Relaxed structures: Fm-3m ThGe(100) on Fddd TiSi2(111)

7 cells of ThGe(100) on 6 of TiSi2(111), with [01-3] along [10-1]; the film is strained by +4.5% and +0.0% in the plane and −0.2% along its normal. The learned potential PET-MAD placed the film on the substrate, for up to three pairs of terminations. DFT then relaxed up to 6 Å on each side of the interface, with the rest of the substrate held and the rest of the film rigid, and the same atoms of each slab alone.

The interface (28 Ge, 96 Si, 28 Th and 48 Ti atoms), relaxed in r2SCAN+rVV10:
200
Lattice="2.399 9.4581 0 -13.0699 4.729 0 0 0 38.4" pbc="T T F"
Si -10.675 3.969 6.705
Si -5.919 3.969 6.705
Si -1.162 3.969 6.705
Si -9.476 8.698 6.705
Si -4.719 8.698 6.705
Si 0.037 8.698 6.705
Si -4.622 2.034 7.283
Si 0.135 2.034 7.283
Si -8.179 6.763 7.283
Si -3.422 6.763 7.283
Si 1.334 6.763 7.283
Si -6.979 11.492 7.283
Ti -8.252 4.309 7.628
Ti -3.495 4.309 7.628
Ti -11.808 9.039 7.628
Ti -7.052 9.039 7.628
Ti -2.296 9.039 7.628
Ti -10.609 13.768 7.628
Ti -2.32 1.538 8.428
Ti -10.633 6.267 8.428
Ti -5.877 6.267 8.428
Ti -1.121 6.267 8.428
Ti -9.434 10.996 8.428
Ti -4.678 10.996 8.428
Si -5.832 3.755 9.039
Si -1.075 3.755 9.039
Si -9.389 8.484 9.039
Si -4.632 8.484 9.039
Si 0.124 8.484 9.039
Si -8.189 13.213 9.039
Si 0.089 0.939 9.77
Si -8.225 5.668 9.77
Si -3.468 5.668 9.77
Si 1.288 5.668 9.77
Si -7.025 10.397 9.77
Si -2.269 10.397 9.77
Si -8.295 3.168 10.042
Si -3.538 3.168 10.042
Si -11.852 7.897 10.042
Si -7.095 7.897 10.042
Si -2.339 7.897 10.042
Si -10.652 12.626 10.042
Si -10.696 5.144 11.016
Si -5.939 5.144 11.016
Si -1.183 5.144 11.016
Si -9.496 9.873 11.016
Si -4.74 9.873 11.016
Si 0.017 9.873 11.016
Ti -5.882 2.582 11.326
Ti -1.125 2.582 11.326
Ti -9.439 7.311 11.326
Ti -4.682 7.311 11.326
Ti 0.074 7.311 11.326
Ti -8.239 12.04 11.326
Ti -8.272 4.511 12.233
Ti -3.515 4.511 12.233
Ti -11.829 9.24 12.233
Ti -7.072 9.24 12.233
Ti -2.316 9.24 12.233
Ti -10.629 13.969 12.233
Si -3.495 1.989 12.557
Si -11.808 6.718 12.557
Si -7.052 6.718 12.557
Si -2.295 6.718 12.557
Si -10.608 11.447 12.557
Si -5.852 11.447 12.557
Si -10.629 3.903 13.486
Si -5.873 3.903 13.486
Si -1.116 3.903 13.486
Si -9.43 8.632 13.486
Si -4.673 8.632 13.486
Si 0.083 8.632 13.486
Si -1.179 1.402 13.767
Si -9.492 6.131 13.767
Si -4.736 6.131 13.767
Si 0.021 6.131 13.767
Si -8.293 10.86 13.767
Si -3.536 10.86 13.767
Si -8.313 3.315 14.696
Si -3.557 3.315 14.696
Si -11.87 8.044 14.696
Si -7.114 8.044 14.696
Si -2.357 8.044 14.696
Si -10.671 12.773 14.696
Ti -11.85 5.522 15.02
Ti -7.093 5.522 15.02
Ti -2.337 5.522 15.02
Ti -10.65 10.251 15.02
Ti -5.894 10.251 15.02
Ti -1.137 10.251 15.02
Ti -5.928 2.732 15.925
Ti -9.49 7.437 15.949
Ti -4.732 7.453 15.937
Ti -8.28 12.18 15.916
Ti -1.183 2.723 15.971
Ti 0.022 7.441 15.954
Si -4.678 4.895 16.208
Si -8.262 9.635 16.225
Si -3.486 9.633 16.225
Si -9.45 4.918 16.277
Si 0.063 4.906 16.256
Si 1.255 9.668 16.254
Si -5.859 11.62 17.148
Si -11.859 6.824 17.224
Si -7.079 6.893 17.212
Si -2.341 6.891 17.221
Si -10.598 11.53 17.165
Si -3.518 2.156 17.268
Si -11.925 4.342 17.447
Si -7.143 4.359 17.512
Si -2.38 4.367 17.52
Si -10.716 9.026 17.472
Si -5.95 9.078 17.477
Si -1.218 9.123 17.47
Si -4.778 6.224 18.179
Si -3.563 11.009 18.209
Si -8.273 10.977 18.277
Si 0.025 6.153 18.402
Si -9.551 6.273 18.445
Si -1.2 1.51 18.491
Ti 1.156 8.408 18.565
Ti -9.509 3.713 18.736
Ti 0.002 3.692 18.786
Ti -8.335 8.479 18.789
Ti -4.796 3.785 18.908
Ti -3.641 8.497 18.86
Ti -5.853 10.527 19.492
Ti -7.079 5.8 19.621
Ti -10.581 10.287 19.635
Ti -11.886 5.604 19.729
Ti -2.323 5.617 19.706
Si -1.206 7.893 19.703
Si -9.581 12.566 19.717
Ti -1.136 10.395 19.777
Si -2.426 3.177 20.11
Si -10.804 7.865 20.16
Si -7.412 3.369 20.346
Si -6.261 8.225 20.417
Si -4.574 6.429 20.505
Si -3.493 10.884 20.548
Si -8.07 10.368 20.649
Si 0.863 7.084 20.71
Si 1.335 9.473 20.728
Si -9.293 5.2 20.759
Th -5.014 4.21 22.45
Ge -1.951 4.714 22.407
Ge -11.518 6.708 22.443
Th -2.209 7.702 22.491
Th -8.457 7.22 22.645
Ge -2.273 10.682 22.633
Th -8.906 13.114 22.604
Ge -8.146 4.066 22.719
Th 1.133 4.976 22.691
Ge -5.377 7.388 22.711
Th -5.649 10.454 22.671
Th -1.586 1.766 22.808
Ge 1.009 8.139 22.855
Ge -8.813 10.142 22.873
Ge -5.06 4.355 25.577
Th -1.946 4.719 25.603
Th -11.567 6.733 25.622
Ge -2.185 7.738 25.612
Ge -1.693 1.674 25.733
Th -8.183 4.054 25.675
Ge 1.201 5.036 25.675
Ge -8.45 7.075 25.666
Th -5.313 7.389 25.675
Th 0.956 8.088 25.718
Th -8.715 10.124 25.738
Ge -5.556 10.449 25.664
Th -2.429 10.776 25.655
Ge -8.952 13.171 25.651
Th -1.671 1.667 28.661
Ge -8.214 4.034 28.666
Th -5.063 4.369 28.661
Ge -1.927 4.71 28.666
Th 1.224 5.045 28.661
Ge -11.605 6.737 28.666
Th -8.454 7.072 28.661
Ge -5.319 7.412 28.666
Th -2.168 7.747 28.661
Ge 0.968 8.088 28.666
Ge -8.71 10.115 28.666
Th -5.559 10.45 28.661
Ge -2.423 10.79 28.666
Th -8.951 13.152 28.661
Th -8.212 4.028 31.585
Th -1.925 4.704 31.585
Th -11.603 6.73 31.585
Th -5.316 7.406 31.585
Th 0.971 8.082 31.585
Th -8.708 10.108 31.585
Th -2.421 10.784 31.585
Ge -1.674 1.666 31.747
Ge -5.066 4.368 31.747
Ge 1.221 5.043 31.747
Ge -8.457 7.07 31.747
Ge -2.17 7.746 31.747
Ge -5.562 10.448 31.747
Ge -8.953 13.15 31.747

The strained slab of Fm-3m ThGe(100) alone (28 Ge and 28 Th atoms), relaxed in r2SCAN+rVV10:
56
Lattice="2.399 9.4581 0 -13.0699 4.729 0 0 0 22.4" pbc="T T F"
Ge -8.203 4.047 6.638
Ge -1.916 4.722 6.638
Ge -11.594 6.749 6.638
Ge -5.308 7.425 6.638
Ge 0.979 8.1 6.638
Ge -8.699 10.127 6.638
Ge -2.412 10.802 6.638
Th -1.668 1.681 6.783
Th -5.06 4.384 6.783
Th 1.227 5.059 6.783
Th -8.451 7.086 6.783
Th -2.164 7.761 6.783
Th -5.556 10.464 6.783
Th -8.947 13.166 6.783
Ge -1.668 1.682 9.708
Th -8.202 4.045 9.682
Ge -5.06 4.384 9.708
Th -1.915 4.721 9.682
Ge 1.227 5.059 9.708
Th -11.594 6.747 9.682
Ge -8.451 7.086 9.708
Th -5.307 7.423 9.682
Ge -2.164 7.762 9.708
Th 0.98 8.098 9.682
Th -8.698 10.125 9.682
Ge -5.556 10.464 9.708
Th -2.412 10.801 9.682
Ge -8.947 13.166 9.708
Th -1.663 1.68 12.699
Ge -8.206 4.048 12.703
Th -5.055 4.383 12.699
Ge -1.919 4.723 12.703
Th 1.232 5.058 12.699
Ge -11.597 6.75 12.703
Th -8.446 7.085 12.699
Ge -5.31 7.425 12.703
Th -2.159 7.76 12.699
Ge 0.976 8.101 12.703
Ge -8.702 10.128 12.703
Th -5.551 10.463 12.699
Ge -2.415 10.803 12.703
Th -8.943 13.165 12.699
Th -8.203 4.041 15.622
Th -1.917 4.717 15.622
Th -11.595 6.743 15.622
Th -5.308 7.419 15.622
Th 0.979 8.095 15.622
Th -8.7 10.121 15.622
Th -2.413 10.797 15.622
Ge -1.666 1.679 15.785
Ge -5.057 4.381 15.785
Ge 1.229 5.057 15.785
Ge -8.449 7.083 15.785
Ge -2.162 7.759 15.785
Ge -5.554 10.461 15.785
Ge -8.945 13.164 15.785
